Relaxed structures: amorphous Ge34Sb13Se30Te23

A learned potential made each cell by melting and quenching, and DFT then relaxed it at 0 K.

A cell of the glass, with its volume free (Ge33Sb12Se29Te22), relaxed in r2SCAN+rVV10:
96
Lattice="14.1163 0 0 0 14.1163 0 0 0 14.1163" pbc="T T T"
Se 0.041 2.43 0.132
Se 3.814 4.527 0.167
Se 9.888 6.027 0.404
Se 7.069 13.752 0.376
Ge 4.469 2.257 0.615
Se 4.181 7.991 0.634
Ge 11.791 7.343 0.949
Ge 1.74 8.714 0.914
Ge 2.694 12.307 1.181
Te 10.717 0.582 1.256
Sb 7.088 2.237 1.251
Se 5.866 11.032 1.836
Se 0.34 13.131 1.774
Ge 9.188 11.707 1.904
Se 6.63 5.062 2.037
Te 13.655 5.819 2
Ge 0.73 1.32 2.141
Ge 11.769 3.75 2.211
Se 8.606 9.282 2.359
Se 11.71 11.16 2.41
Ge 10.908 8.966 2.603
Ge 8.733 6.252 2.844
Se 2.362 10.344 2.783
Te 3.198 1.738 2.883
Ge 4.671 9.179 2.931
Se 3.594 6.338 3.849
Sb 5.548 12.682 3.861
Te 13.27 2.259 4.018
Ge 13.892 7.802 3.97
Ge 9.125 1.863 4.278
Sb 1.743 4.432 4.355
Te 10.204 4.41 4.367
Se 6.661 2.561 4.519
Se 11.513 7.94 4.649
Se 8.052 12.731 4.583
Sb 0.047 11.848 4.764
Sb 11.607 13.131 5.172
Te 7.37 7.546 5.387
Ge 2.457 7.95 5.522
Se 4.544 10.989 5.589
Sb 5.27 5.35 5.884
Se 0.465 6.311 5.902
Ge 8.069 10.888 6.224
Te 1.763 13.679 6.198
Te 3.12 3.214 6.477
Sb 10.804 10.589 6.481
Ge 6.9 1.921 6.768
Se 5.375 0.058 7.014
Te 9.373 1.439 7.04
Ge 0.254 1.794 6.984
Te 0.063 10.204 7.144
Ge 5.904 11.542 7.574
Te 3.958 7.1 7.718
Ge 8.455 7.146 7.723
Te 12.325 14.07 7.777
Se 10.717 7.933 8
Te 12.556 4.356 8.219
Se 9.376 11.971 8.317
Ge 0.373 12.564 8.265
Sb 9.115 4.588 8.354
Te 6.256 3.857 8.474
Ge 2.059 5.288 8.615
Se 7.048 8.842 8.995
Sb 4.699 0.789 9.51
Se 0.94 7.423 9.723
Te 1.204 1.714 9.771
Ge 8.941 10.151 9.962
Te 3.499 12.406 9.977
Ge 12.785 6.391 10.167
Te 7.21 0 10.449
Ge 13.044 2.996 10.362
Te 12.583 10.698 10.361
Ge 10.839 8.455 10.478
Se 3.656 4.906 10.65
Ge 0.984 13.201 10.686
Te 9.38 5.684 10.957
Sb 6.249 7.213 11.121
Se 4.003 8.635 11.059
Te 11.176 1.374 11.205
Ge 2.29 6.822 11.757
Ge 7.709 11.072 11.936
Se 13.328 4.722 11.999
Ge 2.407 3.373 12.326
Ge 5.795 12.849 12.391
Se 3.668 1.156 12.788
Te 7.468 3.285 12.775
Ge 10.332 3.908 12.871
Se 7.281 8.802 12.951
Se 12.926 8.118 13.131
Sb 12.88 10.739 13.113
Te 1.744 10.802 13.139
Ge 4.779 9.825 13.205
Ge 9.191 13.982 13.203
Se 9.716 11.483 13.309
Sb 12.791 0.293 13.491
Ge 6.126 5.516 13.767

A cell of the glass, with its volume free (Ge34Sb14Se30Te23), relaxed in r2SCAN+rVV10:
101
Lattice="14.52 0 0 0 14.52 0 0 0 14.52" pbc="T T T"
Ge 13.833 11.294 0.063
Te 11.099 4.425 0.164
Ge 1.191 4.766 0.201
Te 3.775 5.209 0.423
Se 13.281 13.743 0.386
Te 4.455 1.241 0.547
Ge 3.36 8.058 0.519
Te 11.263 10.771 1.174
Ge 12.536 6.267 1.271
Te 7.811 3.068 1.405
Ge 8.491 0.488 1.483
Sb 2.122 0.046 1.731
Ge 3.134 10.835 1.665
Sb 6.345 13.438 1.899
Se 0.654 10.328 2.052
Ge 14.07 2.69 2.243
Se 0.045 5.301 2.331
Ge 5.366 2.685 2.667
Se 10.361 0.24 2.911
Se 6.573 6.337 2.893
Se 11.211 7.339 2.897
Te 8.039 11.459 3.131
Te 2.056 2.343 3.418
Ge 5.322 8.61 3.359
Se 3.184 12.754 3.356
Sb 9.777 3.47 3.485
Ge 10.753 12.3 3.501
Ge 4.953 4.864 4.193
Te 2.884 7.793 4.234
Te 13.759 13.606 4.18
Te 5.744 0.676 4.33
Sb 0.896 11.332 4.464
Sb 8.669 5.963 4.613
Ge 12.944 7.047 4.773
Se 12.501 2.666 5.089
Te 12.785 9.84 5.072
Sb 8.281 1.83 5.408
Ge 6.181 9.018 5.711
Sb 7.874 12.019 5.968
Te 6.941 4.27 6.198
Se 0.517 5.057 6.21
Te 8.748 9.325 6.188
Se 5.412 11.271 6.211
Ge 1.66 2.225 6.264
Se 11.345 6.141 6.585
Te 2.508 14.099 6.738
Ge 10.786 1.892 6.797
Ge 12.838 4.307 6.796
Ge 3.005 7.877 6.849
Ge 13.321 13.508 6.813
Se 10.923 13.957 6.797
Ge 13.194 11.036 7.378
Te 3.792 3.36 7.547
Te 5.427 7.424 7.653
Se 2.61 10.074 7.68
Ge 0.121 0.913 7.788
Ge 1.351 6.442 8.007
Se 11.058 10.739 8.369
Te 6.499 0.906 8.489
Ge 0.481 10.003 8.722
Te 12.408 2.641 8.795
Ge 4.176 13.763 8.869
Se 14.224 7.749 9.093
Ge 2.471 4.687 9.301
Se 8.86 3.455 9.373
Se 8.843 7.276 9.355
Se 8.205 12.106 9.395
Ge 10.597 12.975 9.498
Ge 6.35 3.441 9.639
Ge 1.016 1.041 10.132
Ge 13.361 13.059 10.417
Se 0.749 3.482 10.466
Ge 7.326 14.036 10.576
Se 3.326 0.777 10.665
Ge 9.357 5.341 10.71
Se 11.718 5.644 10.71
Sb 10.643 8.767 10.651
Te 0.935 11.444 10.785
Se 3.818 5.637 10.994
Se 4.997 11.39 11.004
Sb 6.583 7.99 11.378
Te 9.404 0.885 11.604
Se 14.173 0.309 11.922
Sb 8.477 10.17 11.853
Se 11.71 11.766 11.954
Ge 5.467 13.523 12.322
Te 6.419 2.889 12.359
Sb 12.711 3.911 12.444
Sb 3.697 3.472 12.512
Sb 0.118 6.088 12.656
Se 2.337 8.759 12.877
Ge 4.032 10.421 12.909
Sb 8 5.969 12.978
Te 9.851 8.089 13.476
Ge 9.142 14.101 13.817
Se 7.329 12.503 13.912
Ge 11.248 12.831 14.066
Se 13.5 7.771 14.229
Te 5.837 8.927 14.219
Se 3.115 12.247 14.152
Se 0.587 2.494 14.44

A cell of the glass, with its volume free (Ge34Sb12Se30Te23), relaxed in r2SCAN+rVV10:
99
Lattice="14.3488 0 0 0 14.3488 0 0 0 14.3488" pbc="T T T"
Sb 10.275 8.377 0.036
Se 0.176 3.516 0.123
Sb 11.06 14.3 0.612
Ge 5.161 1.204 0.748
Te 8.943 12.456 0.806
Se 11.206 5.262 1.131
Se 4.793 5.549 1.118
Te 0.28 7.351 1.067
Te 7.625 8.003 1.051
Se 0.696 14.132 1.185
Ge 14.241 11.709 1.541
Se 4.541 13.406 1.502
Se 9.086 1.803 1.61
Ge 1.262 4.995 1.769
Sb 12.012 3.079 2.312
Ge 3.413 3.718 2.267
Se 11.251 9.084 2.307
Sb 7.046 4.971 2.368
Ge 2.454 13.661 2.653
Sb 6.849 10.057 2.94
Te 5.967 2.347 2.988
Ge 11.656 6.821 2.989
Se 12.439 12.397 3.149
Se 2.338 11.395 3.272
Te 4.589 8.417 3.607
Ge 13.054 0.256 3.874
Te 14.229 4.033 3.909
Se 2.587 0.983 4.333
Se 10.5 0.555 4.504
Sb 10.039 3.329 4.486
Se 9.769 6.286 4.454
Te 1.087 7.812 4.524
Te 5.991 12.824 4.736
Ge 5.966 6.121 4.772
Ge 13.292 6.382 4.807
Te 3.817 4.515 4.914
Ge 10.23 11.09 5.098
Te 8.027 9.272 5.399
Ge 1.566 10.88 5.678
Ge 3.934 9.733 5.912
Ge 4.007 14.126 5.862
Se 11.959 9.489 6.08
Se 7.53 3.755 6.295
Ge 1.962 5.993 6.317
Se 13.208 13.508 6.4
Se 11.607 3.71 6.528
Ge 11.278 6.266 6.533
Ge 7.324 1.251 6.713
Ge 10.908 14.29 6.84
Sb 6.179 10.994 6.89
Se 2.52 12.78 7.11
Se 9.548 12.363 7.187
Se 4.899 1.311 7.451
Ge 6.002 6.552 7.602
Te 3.576 7.749 7.698
Te 1.383 3.082 8.131
Ge 9.233 6.216 8.341
Se 13.979 6.6 8.476
Sb 11.858 10.307 8.502
Ge 10.995 1.845 8.591
Ge 14.201 13.541 8.619
Ge 7.661 4.197 8.697
Te 7.931 8.542 8.851
Te 0.306 10.949 8.936
Ge 5.008 12.878 8.975
Se 5.328 4.722 9.159
Te 8.256 1.648 9.358
Ge 1.347 0.969 9.682
Ge 0.192 4.676 9.8
Ge 12.35 7.915 9.756
Se 4.269 10.595 10.123
Te 12.014 13.944 10.128
Se 7.122 12.935 10.347
Ge 3.562 0.057 10.469
Te 10.519 6.331 10.689
Te 12.532 3.529 11.039
Sb 1.47 8.38 11.004
Ge 6.66 10.732 11.103
Se 9.856 10.799 11.272
Ge 8.324 8.806 11.487
Sb 13.873 1.149 11.711
Sb 5.048 2.087 11.666
Te 1.769 5.59 11.76
Se 13.369 8.557 11.843
Se 5.328 7.424 12.072
Ge 3.543 11.286 12.31
Se 2.409 13.329 12.313
Se 10.321 1.082 12.636
Te 8.004 4.632 12.899
Ge 5.225 5.062 12.856
Se 6.687 0.598 13.264
Sb 13.488 5.68 13.434
Te 2.093 9.508 13.548
Te 12.671 12.136 13.479
Ge 10.378 10.93 13.578
Te 5.806 11.141 13.635
Ge 8.564 2.249 13.722
Se 3.459 2.277 13.815
Ge 4.926 8.511 14.221

A cell of the glass, with its volume free (Ge34Sb14Se30Te23), relaxed in r2SCAN+rVV10:
101
Lattice="14.4729 0 0 0 14.4729 0 0 0 14.4729" pbc="T T T"
Se 1.443 1.105 0.028
Se 5.342 0.932 0.14
Te 11.845 7.451 0.223
Ge 14.099 10.717 0.191
Ge 1.985 11.556 0.237
Ge 10.24 1.382 0.422
Te 1.792 7.08 0.625
Te 9.013 12.175 0.591
Ge 12.124 4.899 0.729
Sb 6.624 4.125 1.049
Se 5.15 9.464 0.991
Se 3.931 3.999 1.305
Ge 2.817 9.451 1.328
Te 12.574 0.643 1.514
Ge 0.135 2.519 1.679
Se 12.484 11.106 1.971
Se 8.841 1.207 2.331
Te 1.773 12.891 2.505
Se 11.992 4.774 3.054
Te 5.476 12.714 3.192
Se 9.32 8.587 3.258
Ge 5.489 9.116 3.417
Sb 2.704 1.814 3.499
Se 5.396 6.579 3.536
Ge 13.489 12.877 3.509
Sb 13.716 9.026 3.574
Ge 0 4.844 3.668
Ge 10.978 1.581 3.817
Se 2.886 9.228 3.803
Sb 8.199 12.808 3.998
Se 6.508 1.973 4.423
Ge 4.76 0.364 4.585
Ge 11.264 8.561 4.668
Ge 2.393 11.483 4.75
Ge 8.393 10.159 4.905
Se 11.223 13.813 4.9
Sb 7.372 6.291 5.12
Te 3.044 4.028 5.184
Se 1.104 0.688 5.283
Te 0.502 7.087 5.4
Te 14.237 10.979 5.552
Te 13.428 3.609 5.876
Se 10.969 6.626 6.032
Se 10.605 10.431 6.149
Se 7.802 13.43 6.493
Ge 3.046 13.73 6.451
Te 9.744 2.454 6.632
Te 7.068 8.678 6.677
Ge 7.014 1.958 6.795
Ge 1.36 2.712 6.847
Ge 10.152 14.194 7.107
Te 6.228 4.699 7.342
Sb 13.219 6.199 7.412
Te 5.073 11.822 7.658
Te 4.219 1.377 7.813
Se 13.417 0.832 7.949
Ge 10.277 8.807 8.117
Se 1.958 9.089 8.192
Se 1.335 12.834 8.25
Sb 8.775 5.307 8.496
Se 12.786 9.066 8.597
Sb 3.819 7.341 8.699
Ge 11.909 2.749 8.805
Te 1.825 5.34 8.832
Ge 2.859 11.152 8.894
Ge 5.195 13.949 9.28
Ge 0.904 1.523 9.614
Se 7.351 0.304 9.849
Sb 12.672 13.581 9.77
Te 9.907 11.121 9.869
Te 7.694 7.32 10.254
Se 10.966 1.016 10.474
Se 13.98 3.461 10.51
Se 11.56 6.049 10.53
Ge 7.283 11.243 10.526
Te 9.039 3.722 10.815
Ge 12.399 8.229 10.814
Ge 5.92 3.318 10.889
Se 3.232 11.106 11.239
Sb 3.494 13.694 11.374
Ge 1.575 5.497 11.579
Te 3.821 7.354 11.562
Se 14.425 14.454 11.557
Te 3.268 3.075 11.654
Ge 5.994 5.767 11.696
Se 0.165 8.174 11.677
Ge 7.557 13.385 11.845
Ge 10.957 9.919 11.976
Ge 9.59 6.102 12.077
Ge 12.906 1.958 12.23
Se 6.98 9.752 12.459
Te 12.859 11.613 12.535
Sb 9.953 13.855 12.988
Sb 7.079 2.417 13.23
Sb 5.394 13.02 13.415
Sb 9.064 9.586 13.929
Ge 3.381 2.365 14.148
Te 6.718 6.491 14.116
Ge 14.219 8.286 14.059
Se 10.189 3.806 14.244
Se 14.123 4.095 14.272

A cell of the glass, with its volume free (Ge34Sb12Se30Te23), relaxed in r2SCAN+rVV10:
99
Lattice="14.3931 0 0 0 14.3931 0 0 0 14.3931" pbc="T T T"
Se 10.949 1.7 0.019
Te 3.557 3.694 0.219
Ge 11.918 12.052 0.499
Sb 8.662 6.882 0.785
Ge 11.086 5.691 1.128
Sb 3.804 11.085 1.068
Te 6.913 10.906 1.3
Ge 7.685 13.375 1.262
Te 7.682 4.258 1.429
Sb 1.268 5.007 1.377
Se 4.911 7.36 1.609
Ge 5.121 4.996 1.846
Te 12.982 7.362 1.768
Ge 13.904 11.032 1.826
Ge 10.101 13.135 1.805
Te 3.28 13.788 1.969
Te 0.037 2.867 3.149
Se 6.755 0.177 3.169
Se 10.572 0.63 3.187
Se 13.961 13.061 3.328
Te 10.775 4.34 3.413
Te 2.667 10.02 3.442
Te 10.145 11.067 3.461
Sb 5.698 8.289 3.904
Se 8.117 7.193 4.064
Ge 8.011 4.709 4.185
Te 1.231 6.764 4.239
Te 4.597 4.178 4.26
Sb 2.047 12.928 4.312
Sb 6.025 12.037 4.356
Ge 8.78 14.335 4.623
Sb 2.036 1.599 4.775
Ge 12.647 11.55 5.075
Ge 12.111 5.653 5.396
Ge 8.575 11.962 5.445
Te 11.936 8.253 5.509
Sb 0.228 4.476 5.573
Sb 3.948 6.574 5.621
Se 5.111 14.01 6.06
Se 8.516 1.716 6.221
Se 14.386 1.119 6.334
Ge 0.128 8.436 6.34
Sb 11.046 2.05 6.602
Se 11.443 13.217 6.551
Ge 8.17 9.543 6.724
Se 10.424 4.651 6.936
Se 5.75 10.417 6.875
Te 6.461 5.895 7.124
Te 0.339 11.146 7.301
Ge 1.564 0.099 7.916
Ge 5.585 12.601 7.853
Se 2.549 4.576 8.209
Se 14.048 6.923 8.254
Se 3.084 8.624 8.35
Ge 12.831 12.495 8.347
Te 5.337 2.104 8.637
Se 7.699 13.334 8.657
Ge 4.864 4.62 8.802
Ge 9.773 10.139 8.767
Ge 2.706 2.214 8.95
Sb 7.479 7.809 8.973
Se 10.456 7.721 9.1
Te 10.626 1.565 9.453
Se 3.846 12.653 9.466
Ge 10.51 4.49 9.552
Se 8.091 4.106 9.664
Ge 1.282 7.86 9.694
Se 13.869 3.628 9.813
Se 14.251 14.032 9.771
Ge 4.95 8.498 9.915
Se 11.39 11.51 9.953
Ge 12.969 1.57 10.627
Se 0.475 9.865 10.746
Ge 7.507 12.24 10.731
Se 8.376 10.035 10.815
Te 4.717 6.029 11.158
Ge 2.07 6.186 11.345
Ge 5.155 11.928 11.321
Se 2.657 2.264 11.389
Ge 1.031 3.94 11.634
Ge 10.26 7.832 11.562
Ge 8.762 3.195 11.907
Te 12.698 6.693 11.998
Se 4.568 9.75 12.022
Se 8.742 13.483 12.295
Te 8.377 5.967 12.451
Te 6.314 2.381 12.696
Se 12.342 12.97 12.698
Ge 12.685 0.858 13.074
Ge 0.564 9.446 13.074
Se 4.703 13.381 13.133
Sb 11.656 4.1 13.352
Ge 6.89 0.008 13.513
Te 2.166 7.409 13.682
Ge 14.298 3.679 13.829
Te 10.621 9.986 13.777
Ge 12.803 8.536 13.856
Te 1.14 11.767 14.125
Se 0.338 1.33 14.183

A cell of the glass, with its volume free (Ge34Sb14Se30Te23), relaxed in r2SCAN+rVV10:
101
Lattice="14.5708 0 0 0 14.5708 0 0 0 14.5708" pbc="T T T"
Ge 6.375 2.93 0.2
Se 12.212 4.795 0.222
Ge 14.288 8.838 0.215
Se 13.712 1.196 0.449
Se 6.405 10.667 0.377
Se 7.092 0.694 0.555
Se 1.38 4.278 0.621
Te 8.497 4.494 0.629
Ge 13.088 10.937 0.754
Se 0.29 12.587 0.819
Sb 2.789 2.003 1.073
Ge 6.158 6.661 1.468
Se 4.732 3.619 1.813
Te 3.524 7.333 1.953
Ge 6.938 8.999 2.064
Sb 3.628 10.269 2.093
Te 0.022 7.245 2.265
Te 4.342 13.718 2.543
Se 9.267 9.233 2.579
Se 10.281 1.818 2.661
Sb 11.289 13.908 2.686
Ge 8.105 0.868 2.776
Sb 11.91 6.432 2.975
Te 12.347 10.632 3.233
Se 1.594 2.041 3.374
Te 8.651 12.954 3.353
Ge 0.203 12.851 3.685
Se 13.077 4.351 3.985
Ge 2.224 14.342 4.002
Se 8.456 5.937 4.102
Te 5.595 9.831 4.148
Se 2.406 5.193 4.408
Te 1.909 10.845 4.398
Te 6.652 1.998 4.601
Ge 14.293 9.203 4.605
Sb 8.79 8.333 4.999
Ge 5.383 14.186 4.965
Ge 9.482 4.201 5.555
Te 11.55 7.839 5.599
Sb 2.616 3.32 6.173
Sb 2.507 7.044 6.227
Sb 11.301 13.085 6.237
Se 3.294 14.493 6.168
Sb 9.903 1.148 6.315
Ge 13.494 4.872 6.29
Sb 7.022 12.303 6.314
Te 14.128 13.563 6.327
Ge 14.257 10.815 6.732
Se 0.12 2.946 7.025
Se 7.406 4.594 6.973
Se 0.015 6.892 7.042
Sb 11.146 5.473 7.392
Te 5.548 8.117 7.814
Ge 8.128 14.322 7.79
Se 3.421 5.23 7.898
Se 8.801 10.791 7.964
Se 1.588 10.369 8.133
Se 5.078 12.148 8.084
Te 11.465 2.272 8.475
Ge 7.767 6.714 8.608
Te 12.265 10.454 8.571
Te 6.093 1.159 8.886
Ge 7.434 3.495 9.084
Sb 11.885 13.218 9.095
Ge 5.709 10.195 9.279
Ge 9.248 12.713 9.289
Ge 1.46 4.553 9.653
Se 3.023 2.66 9.944
Ge 0.051 9.793 9.92
Ge 9.569 2.896 10.157
Te 1.616 13.916 10.162
Se 6.506 5.28 10.279
Te 9.671 8.516 10.741
Ge 7.489 9.957 10.98
Te 3.928 10.444 11.177
Ge 0.343 11.916 11.322
Ge 4.08 13.12 11.27
Te 14.102 2.951 11.539
Te 2.721 6.294 11.511
Se 9.131 1.084 11.612
Te 10.713 4.68 11.647
Te 8.177 12.377 11.67
Sb 6.456 0.617 11.787
Ge 1.147 8.445 11.801
Ge 1.91 1.581 11.89
Se 12.834 12.898 12.105
Se 5.318 2.969 12.648
Ge 8.285 5.89 12.772
Se 13.548 7.8 12.779
Ge 12.093 0.844 13.165
Ge 7.14 9.122 13.291
Ge 11.387 11.273 13.446
Ge 1.524 11.814 13.5
Se 5.867 7.075 13.557
Sb 9.672 8.199 13.579
Se 3.452 13.147 13.667
Ge 10.557 3.119 13.893
Ge 14.001 3.367 14.125
Ge 3.47 5.55 14.052
Se 2.016 9.471 14.137
Te 10.414 13.597 14.563
